Relaxed structures from a DFT study of an interstitial N2 molecule in amorphous In-Ga-Zn oxide (In:Ga:Zn = 2:3:1)

They can include metastable forms and reference structures, such as a clean host or a free molecule. Learned potentials proposed many of the starting structures, and made any amorphous part.

A periodic cell (Ga36In24N2O102Zn12), relaxed in r2SCAN:
176
Lattice="12.9819 0 0 0 12.9819 0 0 0 12.9819" pbc="T T T"
O 0.371 9.495 0.18
Ga 8.613 4.787 0.337
Ga 2.868 3.201 0.522
O 2.245 12.054 0.591
O 3.576 8.995 0.749
O 7.113 3.791 0.8
O 7.041 10.853 0.879
Ga 0.359 6.07 0.969
O 6.567 7.921 1.028
Ga 8.845 10.603 0.971
In 1.068 0.815 1.071
O 12.801 2.56 1.112
O 11.738 7.164 1.126
O 1.748 4.61 1.175
In 11.414 9.209 1.216
O 4.315 4.158 1.284
O 10.118 4.247 1.286
Ga 3.228 5.779 1.33
In 6.792 12.924 1.285
O 9.3 8.832 1.379
In 3.888 10.994 1.417
Zn 1.724 9.006 1.592
Ga 4.964 8.266 1.817
O 10.377 1.1 1.936
O 2.796 1.857 1.933
O 1.636 7.127 1.871
O 4.896 12.614 2.125
Ga 5.865 3.889 2.177
Ga 7.982 7.846 2.224
Ga 9.906 2.814 2.433
O 8.473 6.078 2.488
O 4.285 6.731 2.509
Ga 12.875 3.492 2.649
In 10.609 6.154 2.568
O 9.751 11.176 2.571
O 12.641 5.333 2.69
Ga 4.186 1.112 2.897
O 5.768 2.146 2.936
O 5.041 9.77 2.874
O 12.608 9.909 2.891
O 7.976 0.31 3.044
O 2.462 10.345 3.017
O 0.72 12.978 3.06
Ga 9.789 12.879 3.194
O 8.375 3.092 3.474
Ga 0.89 11.183 3.456
O 6.162 4.985 3.591
O 11.269 3.154 3.675
Zn 1.02 6.763 3.698
O 7.916 8.769 3.824
O 10.75 7.923 3.873
O 0.992 2.9 4.024
Ga 7.187 1.618 4.091
Ga 7.95 4.869 4.095
Zn 9.364 10.011 4.08
N 3.972 3.619 4.247
Ga 1.501 1.146 4.311
Ga 3.986 9.854 4.376
O 3.307 0.761 4.508
O 2.285 5.553 4.458
In 4.314 6.308 4.538
Ga 12.078 9.074 4.521
O 9.768 5.425 4.622
O 10.642 0.112 4.824
O 5.995 0.233 4.849
O 3.376 8.194 4.847
O 0.389 7.934 5.094
N 4.158 3.088 5.186
Ga 11.019 4.191 5.187
Ga 1.23 4.317 5.242
O 6.126 7.201 5.345
O 0.629 10.951 5.287
O 10.896 10.222 5.386
Zn 9.922 7.227 5.492
Ga 7.103 8.746 5.489
O 5.724 10.076 5.516
O 12.558 5.027 5.728
O 8.255 10.881 5.661
Ga 6.671 11.748 5.719
Zn 12.066 12.068 5.747
O 0.843 0.487 5.916
O 7.827 1.842 5.88
O 7.429 4.594 5.981
O 3.215 10.699 5.957
In 9.763 1.281 6.272
In 2.019 8.479 6.342
In 4.737 0.926 6.37
Ga 1.911 11.962 6.437
O 4.521 5.373 6.457
O 10.425 3.218 6.62
Ga 6.294 5.89 6.604
O 8.539 8.144 6.574
O 1.932 3.48 6.668
In 9.754 10.758 7.126
Ga 7.3 3.12 7.169
O 10.825 7.184 7.254
O 5.821 12.209 7.338
O 3.041 0.398 7.409
O 1.745 6.457 7.362
In 4.722 10.234 7.48
O 5.603 2.409 7.576
In 12.639 6.322 7.555
In 1.34 1.805 7.702
O 9.448 12.801 7.67
O 12.231 1.525 7.798
In 3.093 4.878 7.839
O 11.738 11.444 7.814
O 3.661 8.463 7.977
O 0.723 8.893 7.952
Ga 11.399 3.154 8.232
Ga 9.347 7.726 8.241
O 1.467 11.626 8.221
O 6.62 6.329 8.298
O 6.378 9.223 8.298
O 8.127 3.59 8.701
O 12.354 4.585 8.72
Ga 0.12 10.466 8.656
O 9.478 9.564 8.873
In 11.059 0.183 8.993
O 2.905 3.253 9.093
In 2.126 7.64 9.185
O 4.106 11.242 9.205
Zn 4.74 2.563 9.328
In 5.335 7.643 9.291
Zn 5.695 12.531 9.299
Ga 2.72 12.709 9.271
O 10.387 2.166 9.382
O 3.676 6.14 9.643
Zn 7.542 9.868 9.593
O 1.501 1.142 9.682
O 9.077 6.675 9.723
O 0.203 6.854 9.693
In 7.438 5.17 9.843
O 4.357 0.759 10.086
O 7.038 11.66 10.37
O 5.636 3.883 10.521
O 12.555 10.3 10.456
Ga 12.806 5.221 10.621
O 10.044 12.229 10.618
O 7.802 1.503 10.745
Ga 1.996 2.703 10.729
Ga 9.288 2.66 10.71
Ga 3.665 10.393 10.808
O 2.237 8.914 10.9
O 4.972 9.026 10.947
In 10.235 10.05 10.941
O 2.37 11.799 10.928
O 6.137 6.466 10.99
O 0.388 3.535 11.119
Ga 8.284 12.776 11.101
Ga 4.374 5.216 11.207
Ga 10.093 6.566 11.328
O 11.116 5.05 11.381
In 0.108 8.22 11.427
O 10.988 8.178 11.429
O 8.043 9.343 11.423
O 8.359 4.05 11.507
O 3.253 3.795 11.725
In 6.56 2.732 12.005
Zn 3.632 8.038 12.046
Zn 6.399 10.394 12.041
O 10.397 2.087 12.111
O 0.58 6.304 12.144
In 0.751 11.296 12.104
In 3.81 0.248 12.154
Zn 7.24 7.605 12.154
O 4.63 11.272 12.286
O 2.256 1.656 12.384
Zn 11.914 3.208 12.415
O 3.86 6.311 12.639
O 8.79 6.475 12.638
O 12.617 12.85 12.817
O 5.635 1.132 12.899
In 10.621 0.202 12.963
O 10.485 10.767 12.964
O 8.548 12.758 12.95

A periodic cell (Ga36In24N2O102Zn12), relaxed in HSE06:
176
Lattice="12.9819 0 0 0 12.9819 0 0 0 12.9819" pbc="T T T"
In 10.636 0.199 0.004
O 0.366 9.5 0.171
Ga 8.622 4.774 0.306
Ga 2.87 3.21 0.528
O 2.245 12.05 0.581
O 7.111 3.796 0.776
O 3.593 9.007 0.755
O 7.051 10.863 0.862
Ga 0.364 6.087 0.974
Ga 8.852 10.606 0.97
In 1.092 0.806 1.067
O 12.838 2.551 1.118
O 11.742 7.182 1.148
O 6.571 7.929 1.052
O 1.761 4.63 1.166
In 11.418 9.215 1.221
O 4.316 4.161 1.297
O 10.098 4.251 1.292
Ga 3.245 5.782 1.325
In 6.792 12.913 1.273
O 9.307 8.845 1.396
In 3.878 11.004 1.418
Zn 1.732 9.009 1.575
Ga 4.968 8.279 1.834
O 10.373 1.111 1.936
O 2.798 1.861 1.929
O 1.632 7.137 1.875
O 4.892 12.624 2.101
Ga 5.876 3.89 2.167
Ga 7.994 7.856 2.237
Ga 9.9 2.824 2.436
O 8.495 6.103 2.518
O 4.269 6.749 2.522
In 10.611 6.157 2.567
O 9.73 11.192 2.572
Ga 12.877 3.489 2.651
O 12.633 5.325 2.67
Ga 4.188 1.117 2.889
O 5.76 2.154 2.943
O 5.016 9.786 2.888
O 12.576 9.934 2.897
O 7.968 0.326 3.016
O 2.444 10.347 3.006
O 0.741 12.98 3.055
Ga 9.777 12.892 3.187
O 8.37 3.089 3.466
Ga 0.88 11.185 3.454
O 6.174 4.99 3.566
O 11.271 3.158 3.664
Zn 1.008 6.756 3.694
O 7.913 8.779 3.835
O 10.756 7.894 3.889
O 0.989 2.905 4.032
Ga 7.177 1.613 4.079
Ga 7.949 4.864 4.089
Zn 9.338 10.048 4.098
Ga 1.508 1.15 4.307
N 3.97 3.633 4.261
Ga 3.961 9.868 4.383
O 3.315 0.775 4.498
O 2.265 5.562 4.484
In 4.283 6.329 4.545
Ga 12.057 9.071 4.511
O 9.764 5.397 4.638
O 10.625 0.118 4.818
O 6.008 0.216 4.858
O 3.367 8.213 4.878
O 0.396 7.964 5.07
N 4.16 3.093 5.185
Ga 11.02 4.173 5.188
Ga 1.222 4.313 5.259
O 6.103 7.186 5.338
O 0.635 10.982 5.284
O 10.892 10.217 5.394
Zn 9.92 7.2 5.499
Ga 7.091 8.712 5.487
O 5.74 10.055 5.535
O 12.549 5.02 5.737
O 8.274 10.912 5.676
Ga 6.667 11.725 5.728
Zn 12.059 12.068 5.743
O 0.854 0.507 5.916
O 7.822 1.854 5.858
O 3.245 10.748 5.944
O 7.396 4.592 5.966
In 9.729 1.266 6.259
In 4.741 0.896 6.364
O 4.489 5.383 6.449
In 1.996 8.438 6.354
Ga 1.912 11.972 6.435
O 10.465 3.162 6.606
Ga 6.265 5.881 6.599
O 8.52 8.108 6.573
O 1.903 3.492 6.702
Ga 7.275 3.12 7.148
In 9.765 10.763 7.13
O 10.837 7.191 7.26
O 5.817 12.19 7.338
O 3.047 0.401 7.404
O 1.717 6.455 7.38
In 4.711 10.217 7.479
O 5.598 2.381 7.555
In 12.619 6.287 7.58
In 1.35 1.793 7.7
O 9.459 12.799 7.657
In 3.082 4.894 7.842
O 11.734 11.444 7.823
O 12.263 1.512 7.869
O 3.644 8.46 7.976
O 0.744 8.913 7.965
Ga 11.399 3.129 8.238
Ga 9.353 7.728 8.233
O 1.459 11.652 8.217
O 6.562 6.301 8.299
O 6.352 9.214 8.322
O 8.091 3.599 8.67
O 12.316 4.578 8.735
Ga 0.127 10.48 8.661
O 9.47 9.563 8.857
In 11.042 0.179 8.988
O 2.945 3.295 9.106
In 2.119 7.65 9.193
O 4.096 11.232 9.199
Zn 4.754 2.559 9.315
In 5.324 7.639 9.3
Zn 5.695 12.507 9.296
Ga 2.729 12.71 9.27
O 10.354 2.156 9.366
Zn 7.542 9.866 9.591
O 1.555 1.17 9.676
O 3.666 6.157 9.652
O 9.062 6.668 9.702
O 0.211 6.849 9.697
In 7.429 5.161 9.825
O 4.375 0.75 10.084
O 7.047 11.662 10.375
O 5.644 3.874 10.536
O 12.565 10.301 10.458
Ga 12.8 5.23 10.634
O 10.044 12.204 10.598
Ga 9.32 2.645 10.742
Ga 2.03 2.72 10.725
O 7.836 1.498 10.781
Ga 3.658 10.393 10.807
O 2.235 8.907 10.906
O 4.965 9.029 10.948
In 10.225 10.04 10.944
O 2.362 11.794 10.921
O 6.141 6.46 10.982
O 0.42 3.553 11.11
Ga 8.301 12.763 11.109
Ga 4.38 5.218 11.203
Ga 10.082 6.562 11.302
O 11.114 5.059 11.374
In 0.097 8.228 11.422
O 10.985 8.171 11.383
O 8.046 9.34 11.419
O 8.375 4.041 11.49
O 3.268 3.8 11.737
In 6.572 2.724 11.997
Zn 6.394 10.4 12.033
In 3.826 0.251 12.14
O 10.456 2.063 12.1
Zn 3.636 8.042 12.054
In 0.752 11.297 12.102
O 0.556 6.323 12.151
Zn 7.237 7.595 12.166
O 4.618 11.278 12.282
O 2.284 1.657 12.384
Zn 11.982 3.164 12.405
O 3.874 6.312 12.639
O 8.791 6.465 12.623
O 12.623 12.838 12.835
O 5.66 1.119 12.882
O 10.489 10.749 12.961
O 8.578 12.742 12.952

A periodic cell (Ga36In24O102Zn12), relaxed in r2SCAN:
174
Lattice="12.9819 0 0 0 12.9819 0 0 0 12.9819" pbc="T T T"
In 10.641 0.194 0.005
O 10.507 10.755 -0.001
O 0.396 9.482 0.19
Ga 8.621 4.77 0.331
Ga 2.87 3.212 0.536
O 2.261 12.047 0.612
O 7.085 3.829 0.806
O 3.605 9.025 0.751
O 7.049 10.843 0.896
Ga 0.365 6.073 0.976
O 6.601 7.928 1.038
Ga 8.861 10.604 0.985
In 1.091 0.807 1.093
O 12.812 2.543 1.109
O 11.745 7.16 1.136
O 1.738 4.617 1.154
In 11.441 9.204 1.231
O 10.114 4.247 1.3
Ga 3.221 5.796 1.347
In 6.79 12.903 1.302
O 4.281 4.17 1.377
O 9.322 8.836 1.406
In 3.912 11.029 1.459
Zn 1.76 9.007 1.597
Ga 4.994 8.291 1.813
O 10.38 1.106 1.95
O 2.797 1.872 1.932
O 1.656 7.125 1.873
Ga 5.865 3.941 2.214
O 4.889 12.681 2.183
Ga 7.998 7.857 2.254
Ga 9.91 2.821 2.454
O 8.488 6.095 2.55
O 4.314 6.756 2.488
Ga 12.884 3.491 2.637
In 10.63 6.157 2.592
O 9.739 11.19 2.592
O 12.658 5.33 2.696
Ga 4.2 1.222 2.929
O 5.069 9.79 2.881
O 12.626 9.916 2.908
O 7.969 0.356 3.039
O 2.488 10.328 3.04
O 5.737 2.261 3.069
O 0.817 12.972 3.098
Ga 9.776 12.893 3.209
O 8.378 3.117 3.486
Ga 0.921 11.172 3.479
O 6.166 5.02 3.637
O 11.289 3.143 3.672
Zn 1.107 6.732 3.721
O 7.929 8.786 3.846
O 10.771 7.945 3.892
O 0.983 2.881 4.01
Ga 7.184 1.646 4.117
Ga 7.986 4.893 4.115
Zn 9.415 9.977 4.082
O 2.397 5.451 4.334
Ga 1.539 1.169 4.356
Ga 4.024 9.806 4.396
In 4.394 6.234 4.499
Ga 12.123 9.07 4.544
O 3.377 1.037 4.587
O 9.853 5.416 4.63
O 10.626 0.114 4.843
O 3.408 8.137 4.839
O 6.023 0.234 4.869
O 0.434 7.909 5.094
Ga 11.112 4.184 5.19
Ga 1.362 4.263 5.208
O 0.625 10.932 5.305
O 6.137 7.249 5.379
O 10.919 10.219 5.401
Zn 9.962 7.209 5.51
Ga 7.146 8.779 5.53
O 5.72 10.086 5.532
O 12.681 4.975 5.732
O 8.234 10.815 5.717
Ga 6.677 11.753 5.75
Zn 12.066 12.063 5.744
O 0.874 0.465 5.933
O 7.834 1.869 5.897
O 7.513 4.652 5.994
O 3.205 10.658 5.972
In 4.723 0.973 6.345
In 9.764 1.3 6.297
In 2.072 8.461 6.347
O 4.596 5.268 6.385
Ga 1.909 11.927 6.473
O 10.499 3.212 6.62
O 2.108 3.393 6.595
Ga 6.324 5.915 6.599
O 8.579 8.108 6.597
Ga 7.281 3.162 7.146
In 9.777 10.747 7.142
O 1.816 6.421 7.346
O 10.886 7.162 7.265
O 3.064 0.359 7.424
O 5.818 12.234 7.353
O 5.537 2.509 7.497
In 12.706 6.295 7.539
In 4.738 10.239 7.498
In 1.403 1.81 7.718
O 9.479 12.794 7.671
O 12.297 1.517 7.845
In 3.184 4.841 7.795
O 11.762 11.425 7.832
O 3.699 8.454 7.993
O 0.757 8.863 7.951
Ga 11.448 3.14 8.245
O 6.6 6.304 8.313
Ga 9.408 7.707 8.253
O 6.405 9.226 8.306
O 1.487 11.594 8.255
O 8.095 3.567 8.697
O 12.411 4.567 8.72
Ga 0.138 10.429 8.666
O 9.514 9.545 8.887
In 11.089 0.172 9
O 2.91 3.259 9.097
In 2.169 7.606 9.188
O 4.133 11.233 9.234
Zn 4.753 2.561 9.316
In 5.365 7.649 9.312
Zn 5.722 12.523 9.312
Ga 2.746 12.69 9.286
O 10.381 2.159 9.356
O 3.718 6.119 9.636
Zn 7.577 9.855 9.604
O 1.548 1.131 9.698
O 9.102 6.652 9.726
O 0.247 6.838 9.687
In 7.453 5.159 9.845
O 4.398 0.766 10.094
O 7.064 11.647 10.38
O 5.657 3.872 10.516
O 12.582 10.28 10.47
Ga 12.838 5.215 10.623
O 10.071 12.216 10.626
Ga 9.31 2.637 10.717
Ga 2.028 2.694 10.742
O 7.823 1.485 10.77
Ga 3.69 10.389 10.841
O 2.273 8.899 10.901
O 6.165 6.459 11.008
O 5.008 9.029 10.978
In 10.259 10.036 10.958
O 2.396 11.793 10.952
O 0.425 3.532 11.126
Ga 8.311 12.756 11.117
Ga 4.399 5.211 11.209
Ga 10.12 6.547 11.333
O 11.141 5.029 11.371
In 0.137 8.218 11.421
O 11.014 8.159 11.421
O 8.073 9.336 11.437
O 8.376 4.027 11.514
O 3.308 3.77 11.743
In 6.569 2.726 12.011
O 10.437 2.065 12.098
O 0.585 6.306 12.149
Zn 3.657 8.032 12.066
Zn 6.417 10.383 12.052
In 0.774 11.288 12.124
In 3.829 0.257 12.165
Zn 7.273 7.597 12.171
O 4.659 11.29 12.314
O 2.268 1.65 12.395
Zn 11.95 3.19 12.409
O 3.865 6.296 12.642
O 8.819 6.461 12.649
O 5.649 1.143 12.936
O 12.635 12.83 12.853
O 8.569 12.731 12.968
